Relaxed point defects in BaZn2As2 (P-3m1)

Each is one defect in a periodic cell, named by the atoms that it adds and removes. Nearby atoms may have rearranged, and its site needn't be the most stable one. Unless it was free, the lattice is the bulk crystal's, which may come from another functional.

One interstitial H atom (As20Ba10HZn20, charge +1), loosely relaxed in r2SCAN:
51
Lattice="-6.418 -3.7055 -7.5943 -10.6967 3.7055 0 4.2787 7.4109 -7.5943" pbc="T T T"
As -12.787 4.969 -13.05
As -8.526 5.005 -13.01
As -4.2 5.024 -12.961
Zn -4.211 2.447 -12.352
Zn -10.673 6.222 -12.352
Zn -6.426 6.295 -12.346
Zn -4.857 4.621 -10.63
Zn 0.092 4.84 -10.488
Zn -12.858 4.917 -10.479
Zn -6.443 8.672 -10.465
Zn -10.72 1.237 -10.436
Zn -6.483 1.194 -10.427
Zn -8.621 4.913 -10.431
As -12.869 2.472 -9.761
As -10.744 6.153 -9.761
As 2.112 6.171 -9.754
As -1.912 6.339 -9.77
As -4.335 2.411 -9.739
As -8.591 2.458 -9.747
As -6.509 6.182 -9.73
H -3.283 5.578 -9.627
Ba -6.411 -3.685 -7.596
Ba -12.826 0.035 -7.604
Ba -8.549 0.045 -7.591
Ba -4.276 0.013 -7.584
Ba -10.704 3.734 -7.596
Ba -6.437 3.73 -7.558
Ba -2.128 3.749 -7.598
Ba -8.58 7.433 -7.582
Ba -4.251 7.436 -7.602
Ba 0.092 7.495 -7.486
As -14.937 1.289 -5.435
As -10.672 1.313 -5.433
As -6.385 1.304 -5.428
As -2.114 1.303 -5.441
As -8.541 5.001 -5.422
As -4.241 5.003 -5.433
As 0.028 4.999 -5.414
Zn -6.343 -1.148 -4.761
Zn -12.813 2.548 -4.748
Zn -8.542 2.542 -4.748
Zn -4.238 2.536 -4.747
Zn 0.02 2.52 -4.736
Zn -6.389 6.201 -4.739
Zn -2.116 6.234 -4.725
Zn -2.162 1.239 -2.863
Zn -6.448 1.393 -2.88
Zn -8.586 4.951 -2.852
As -8.594 2.478 -2.157
As -4.289 2.476 -2.156
As -0.037 2.455 -2.155

One interstitial H atom (As20Ba10HZn20, charge -1), loosely relaxed in r2SCAN:
51
Lattice="-6.418 -3.7055 -7.5943 -10.6967 3.7055 0 4.2787 7.4109 -7.5943" pbc="T T T"
As -12.825 4.96 -13.059
As -8.552 4.968 -13.012
As -4.266 4.953 -13.004
Zn -4.26 2.477 -12.35
Zn -10.704 6.182 -12.332
Zn -6.402 6.168 -12.317
Zn -10.702 1.204 -10.465
Zn -12.843 4.943 -10.474
Zn -6.429 1.217 -10.429
Zn -8.571 4.937 -10.434
Zn -4.292 4.94 -10.425
Zn 0.022 4.952 -10.414
Zn -6.486 8.663 -10.418
As -12.857 2.451 -9.939
As -8.577 2.445 -9.767
As -4.285 2.457 -9.761
As -10.718 6.151 -9.752
As -6.437 6.165 -9.73
As -2.158 6.171 -9.734
As 2.115 6.156 -9.682
Ba -8.554 -0.001 -7.579
Ba -4.203 -0.029 -7.622
Ba -12.825 0.08 -7.617
Ba -10.766 3.65 -7.604
Ba -6.428 3.688 -7.605
Ba -2.113 3.691 -7.601
Ba -8.57 7.404 -7.606
Ba -4.272 7.435 -7.609
Ba -0.001 7.436 -7.598
H -12.827 2.461 -6.983
As -8.56 4.935 -5.467
As -4.252 4.96 -5.477
As -15.013 1.235 -5.358
As -10.621 1.206 -5.357
As -6.373 1.249 -5.421
As -2.113 1.325 -5.358
As 0.02 4.969 -5.422
Zn -12.814 2.493 -5.201
Zn -6.414 6.176 -4.828
Zn -2.132 6.197 -4.753
Zn -6.419 -1.213 -4.724
Zn -8.518 2.472 -4.728
Zn -4.26 2.505 -4.732
Zn 0.035 2.505 -4.735
Zn -8.593 4.917 -2.879
Zn -6.425 1.238 -2.834
Zn -2.151 1.169 -2.829
As -0.017 2.464 -2.15
As -8.573 2.457 -2.15
As -4.286 2.465 -2.143
Ba -0.012 0.016 -0.014
